Relaxed structures: Fm-3m Cu(111) on Fd-3m LuRh2(111)

4 cells of Cu(111) on 1 of LuRh2(111), with [01-1] along [10-1]; the film is strained by +3.5% and +3.5% in the plane and −2.3% along its normal. The learned potential PET-MAD placed the film on the substrate, for up to three pairs of terminations. DFT then relaxed up to 6 Å on each side of the interface, with the rest of the substrate held and the rest of the film rigid, and the same atoms of each slab alone.

The interface (24 Cu, 6 Lu and 12 Rh atoms), relaxed in r2SCAN+rVV10:
42
Lattice="5.2251 0 0 -2.6126 4.5251 0 0 0 36" pbc="T T F"
Lu 2.609 1.504 6.521
Rh 2.607 4.519 6.817
Lu 0.001 3.01 7.621
Rh 1.293 0.747 9.006
Rh 3.931 0.742 9.01
Rh 2.618 3.03 9.007
Lu 0 3.016 10.714
Rh 2.613 1.51 11.131
Lu 0 0 11.692
Rh 2.613 0.02 13.284
Rh 1.314 2.255 13.278
Rh 3.899 2.255 13.286
Lu 5.22 0.005 14.894
Rh -0.008 3.024 15.365
Lu 2.609 1.514 16.274
Rh -0.002 1.502 17.441
Rh -1.321 3.784 17.438
Rh 1.316 3.784 17.438
Cu 2.613 0.033 19.532
Cu 1.327 2.257 19.534
Cu 3.897 2.256 19.534
Cu -0.004 0.008 19.562
Cu 1.313 0.766 21.535
Cu 3.907 0.768 21.534
Cu 0.002 3.024 21.531
Cu 2.612 3.016 21.535
Cu 0.014 1.507 23.537
Cu -1.291 3.771 23.539
Cu 1.322 3.772 23.537
Cu 2.627 1.508 23.553
Cu -1.286 2.259 25.543
Cu 1.327 2.259 25.543
Cu -2.592 4.522 25.543
Cu 0.02 4.522 25.543
Cu 1.33 0.745 27.534
Cu 3.943 0.745 27.534
Cu 0.024 3.008 27.534
Cu 2.636 3.008 27.534
Cu 0.024 1.5 29.508
Cu 2.636 1.5 29.508
Cu -1.283 3.763 29.508
Cu 1.33 3.763 29.508

The slab of Fd-3m LuRh2(111) alone (6 Lu and 12 Rh atoms), relaxed in r2SCAN+rVV10:
18
Lattice="5.2251 0 0 -2.6126 4.5251 0 0 0 24" pbc="T T F"
Lu 2.609 1.504 6.549
Rh 2.607 4.519 6.845
Lu 0.001 3.01 7.649
Rh 1.293 0.747 9.034
Rh 3.931 0.742 9.038
Rh 2.618 3.03 9.035
Lu 0 3.016 10.742
Rh 2.613 1.51 11.159
Lu 0 0 11.72
Rh 2.615 0.022 13.305
Rh 1.317 2.253 13.305
Rh 3.897 2.253 13.305
Lu -2.612 4.523 14.985
Rh -0.007 3.018 15.372
Lu 2.608 1.51 16.287
Rh -0.003 1.499 17.446
Rh -1.314 3.777 17.442
Rh 1.318 3.777 17.442

The strained slab of Fm-3m Cu(111) alone (24 Cu atoms), relaxed in r2SCAN+rVV10:
24
Lattice="5.2251 0 0 -2.6126 4.5251 0 0 0 23.04" pbc="T T F"
Cu 2.595 0.021 6.545
Cu 5.208 0.021 6.545
Cu 1.289 2.283 6.545
Cu 3.901 2.283 6.545
Cu 1.29 0.775 8.515
Cu 3.902 0.775 8.515
Cu -0.017 3.037 8.515
Cu 2.596 3.038 8.515
Cu -0.002 1.522 10.514
Cu 2.611 1.522 10.514
Cu -1.308 3.784 10.514
Cu 1.304 3.784 10.514
Cu 0.002 0.013 12.514
Cu 2.614 0.013 12.514
Cu -1.304 2.275 12.514
Cu 1.308 2.275 12.514
Cu 1.311 0.761 14.504
Cu 3.924 0.761 14.504
Cu 0.005 3.024 14.504
Cu 2.618 3.024 14.504
Cu 0.005 1.516 16.478
Cu 2.617 1.516 16.478
Cu -1.302 3.779 16.478
Cu 1.311 3.779 16.478

The interface (24 Cu, 6 Lu and 12 Rh atoms), relaxed in r2SCAN+rVV10:
42
Lattice="5.2251 0 0 -2.6126 4.5251 0 0 0 35.84" pbc="T T F"
Rh 1.294 0.748 6.503
Rh 3.933 0.746 6.503
Rh 2.613 3.035 6.505
Lu -0.001 3.014 7.691
Rh 2.613 1.508 8.555
Lu 2.612 4.523 8.979
Rh -1.293 2.27 10.635
Rh 1.299 2.268 10.641
Rh 0.001 4.514 10.638
Lu 0 0 12.237
Rh 0.002 3.013 12.798
Lu 2.619 1.504 13.205
Rh 0.005 1.482 14.91
Rh -1.312 3.777 14.918
Rh 1.333 3.77 14.907
Lu 2.617 1.503 16.354
Lu 0.004 3.009 17.245
Rh 2.612 4.512 17.212
Cu 2.58 1.458 19.235
Cu -0.026 1.424 19.418
Cu -1.372 3.747 19.428
Cu 1.339 3.755 19.426
Cu 1.29 0.722 21.397
Cu 3.864 0.727 21.398
Cu -0.027 2.976 21.383
Cu 2.582 2.95 21.402
Cu 1.264 2.225 23.407
Cu 3.88 2.228 23.406
Cu -0.044 4.485 23.405
Cu 2.568 4.488 23.388
Cu -0.048 1.473 25.405
Cu 2.564 1.473 25.405
Cu -1.354 3.736 25.405
Cu 1.258 3.736 25.405
Cu 1.255 0.714 27.395
Cu 3.868 0.714 27.395
Cu -0.051 2.976 27.395
Cu 2.561 2.976 27.395
Cu 1.256 2.223 29.369
Cu 3.869 2.223 29.369
Cu -0.05 4.485 29.369
Cu 2.562 4.485 29.369

The slab of Fd-3m LuRh2(111) alone (6 Lu and 12 Rh atoms), relaxed in r2SCAN+rVV10:
18
Lattice="5.2251 0 0 -2.6126 4.5251 0 0 0 24" pbc="T T F"
Rh 1.294 0.748 6.545
Rh 3.933 0.746 6.545
Rh 2.613 3.035 6.548
Lu -0.001 3.014 7.733
Rh 2.613 1.508 8.597
Lu 2.612 4.523 9.021
Rh -1.293 2.27 10.677
Rh 1.299 2.268 10.683
Rh 0.001 4.514 10.68
Lu 0 0 12.279
Rh -0.003 3.02 12.843
Lu 2.619 1.506 13.23
Rh 0.01 1.498 14.963
Rh -1.305 3.773 14.973
Rh 1.323 3.774 14.961
Lu 2.613 1.512 16.34
Rh 5.218 0.005 17.157
Lu 0.01 3.014 17.482

The interface (24 Cu, 6 Lu and 12 Rh atoms), relaxed in r2SCAN+rVV10:
42
Lattice="5.2251 0 0 -2.6126 4.5251 0 0 0 38.4" pbc="T T F"
Rh -2.604 4.523 7.484
Lu 0.002 3.005 7.994
Rh 1.31 0.738 9.569
Rh 3.924 0.755 9.563
Rh 2.605 3.012 9.557
Lu 0.001 3.009 11.156
Rh 2.615 1.505 11.695
Lu 2.613 4.518 12.183
Rh 2.613 0 13.828
Rh -1.306 2.263 13.828
Rh 1.306 2.263 13.828
Lu 0.001 0.034 15.397
Rh -0.004 3.021 16.048
Lu 2.618 1.531 16.203
Rh -1.317 4.204 18.028
Rh 1.315 4.201 18.01
Rh -0.011 1.929 18.556
Lu 2.602 2.001 19.055
Cu -0.012 4.102 20.563
Cu 2.599 4.394 20.551
Cu 1.206 1.993 21.127
Cu 3.992 1.989 21.13
Cu 1.303 0.259 22.813
Cu 3.906 0.255 22.815
Cu 2.604 2.615 22.967
Cu -0.009 2.64 23.066
Cu 0.004 1.032 24.897
Cu 2.618 1.037 24.894
Cu -1.321 3.337 24.965
Cu 1.325 3.337 24.966
Cu 1.313 1.812 26.936
Cu 3.925 1.812 26.936
Cu 0.006 4.074 26.936
Cu 2.619 4.074 26.936
Cu 1.316 0.298 28.926
Cu 3.929 0.298 28.926
Cu 0.01 2.56 28.926
Cu 2.622 2.56 28.926
Cu 0.009 1.053 30.901
Cu 2.622 1.053 30.901
Cu -1.297 3.315 30.901
Cu 1.316 3.315 30.901

The slab of Fd-3m LuRh2(111) alone (6 Lu and 12 Rh atoms), relaxed in r2SCAN+rVV10:
18
Lattice="5.2251 0 0 -2.6126 4.5251 0 0 0 25.6" pbc="T T F"
Rh -2.604 4.523 6.821
Lu 0.002 3.005 7.33
Rh 1.31 0.738 8.905
Rh 3.924 0.755 8.9
Rh 2.605 3.012 8.893
Lu 0.001 3.009 10.493
Rh 2.615 1.505 11.032
Lu 2.613 4.518 11.519
Rh 2.613 0 13.164
Rh -1.306 2.263 13.164
Rh 1.306 2.263 13.164
Lu 5.223 0 14.742
Rh -0.004 3.014 15.308
Lu 2.619 1.505 15.701
Rh 0.138 1.481 17.376
Rh -1.394 3.657 17.387
Rh 1.248 3.899 17.384
Lu 2.601 1.516 18.729
